Relaxed surfaces of KLiNb2O6 (P4mm)

Miller indices refer to the conventional cell with roughly a = 5.5 Å, c = 4.1 Å. A slab's termination, or an adsorbate's site, needn't be the most stable one. Unless it was free, the lattice is the bulk crystal's, which may come from another functional.

A (100) slab (6 K, 6 Li, 12 Nb and 36 O atoms), relaxed in r2SCAN+rVV10:
60
Lattice="4.0431 0 0 0 11.0783 0 0 0 32.1775" pbc="T T F"
O 3.857 2.806 7.188
Nb 1.949 2.835 7.774
K 3.905 8.417 8.155
O 1.914 4.259 8.801
O 1.91 1.521 8.946
O 1.903 6.985 9.145
O 1.908 9.78 9.144
O 3.961 0.202 10.438
Nb 2.102 5.7 10.417
Nb 2.141 11.077 10.412
O 3.963 5.377 10.457
Li 1.722 8.385 10.459
Li 0.061 3.556 11.242
O 1.91 4.112 11.762
O 1.971 6.974 11.85
O 1.965 9.719 11.841
O 1.928 1.388 11.959
Nb 2.09 2.779 13.208
O 3.962 2.904 13.151
K 0.031 0.076 13.265
K 0.037 5.635 13.316
Nb 2.172 8.406 13.313
O 3.99 8.37 13.266
O 1.907 1.51 14.736
O 1.915 4.226 14.713
O 1.927 7.031 14.696
O 1.93 9.748 14.69
Nb 2.162 0.068 16.116
O 3.978 0.08 16.077
Li 1.355 2.851 16.06
Nb 2.162 5.607 16.062
O 3.978 5.619 16.101
Li 1.355 8.39 16.117
O 1.907 7.049 17.441
O 1.927 1.492 17.482
O 1.93 4.209 17.487
O 1.915 9.765 17.465
K 0.037 0.095 18.861
O 3.99 2.831 18.912
Nb 2.172 2.867 18.864
K 0.031 5.615 18.912
Nb 2.09 8.318 18.969
O 3.962 8.443 19.026
O 1.928 6.927 20.218
O 1.971 1.434 20.328
O 1.965 4.179 20.336
O 1.91 9.651 20.415
Li 0.061 9.095 20.936
Li 1.722 2.846 21.718
O 3.961 5.741 21.739
O 3.963 10.916 21.72
Nb 2.102 0.161 21.761
Nb 2.141 5.538 21.765
O 1.903 1.446 23.033
O 1.908 4.241 23.033
O 1.91 7.061 23.232
O 1.914 9.798 23.376
K 3.905 2.878 24.022
Nb 1.949 8.374 24.403
O 3.857 8.345 24.99

A (100) slab (8 K, 8 Li, 16 Nb and 48 O atoms), relaxed in r2SCAN+rVV10 with the first 26 atoms held:
80
Lattice="4.0431 0 0 0 11.0783 0 0 0 37.7167" pbc="T T F"
Nb 2.118 0 16.089
O 3.912 0 16.089
Li 1.303 2.77 16.089
Nb 2.118 5.539 16.089
O 3.912 5.539 16.089
Li 1.303 8.309 16.089
O 1.865 1.41 17.448
O 1.865 4.129 17.448
O 1.865 6.949 17.448
O 1.865 9.668 17.448
K 0 0 18.858
Nb 2.118 2.77 18.858
O 3.912 2.77 18.858
K 0 5.539 18.858
Nb 2.118 8.309 18.858
O 3.912 8.309 18.858
O 1.865 1.41 20.268
O 1.865 4.129 20.268
O 1.865 6.949 20.268
O 1.865 9.668 20.268
Nb 2.118 0 21.628
O 3.912 0 21.628
Li 1.303 2.77 21.628
Nb 2.118 5.539 21.628
O 3.912 5.539 21.628
Li 1.303 8.309 21.628
O 3.798 2.731 7.187
Nb 1.892 2.768 7.774
K 3.846 8.372 8.16
O 1.857 4.207 8.781
O 1.852 1.472 8.962
O 1.848 6.928 9.147
O 1.845 9.725 9.152
O 3.902 0.143 10.445
Nb 2.046 5.632 10.407
Nb 2.081 11.021 10.425
O 3.905 5.307 10.451
Li 1.665 8.325 10.46
Li 0.004 3.476 11.234
O 1.854 4.036 11.748
O 1.909 9.65 11.847
O 1.913 6.899 11.85
O 1.868 1.322 11.968
O 3.904 2.838 13.149
Nb 2.033 2.733 13.213
K 4.016 0.01 13.255
K 4.026 5.564 13.323
Nb 2.116 8.324 13.308
O 3.933 8.297 13.262
O 1.853 1.42 14.731
O 1.86 4.153 14.699
O 1.867 6.966 14.703
O 1.866 9.668 14.694
O 1.867 1.427 23.013
O 1.866 4.129 23.023
O 1.853 6.959 22.986
O 1.86 9.693 23.018
K 4.026 0.025 24.394
Nb 2.116 2.785 24.409
O 3.933 2.758 24.454
K 4.016 5.549 24.462
Nb 2.033 8.272 24.504
O 3.904 8.377 24.568
O 1.868 6.861 25.748
O 1.913 1.36 25.867
O 1.909 4.111 25.87
O 1.854 9.576 25.969
Li 0.004 9.015 26.483
Nb 2.046 0.093 27.31
Li 1.665 2.786 27.256
Nb 2.081 5.482 27.291
O 3.902 5.683 27.271
O 3.905 10.846 27.266
O 1.848 1.389 28.57
O 1.845 4.186 28.564
O 1.852 7.011 28.754
O 1.857 9.747 28.936
K 3.846 2.833 29.557
Nb 1.892 8.308 29.943
O 3.798 8.271 30.529
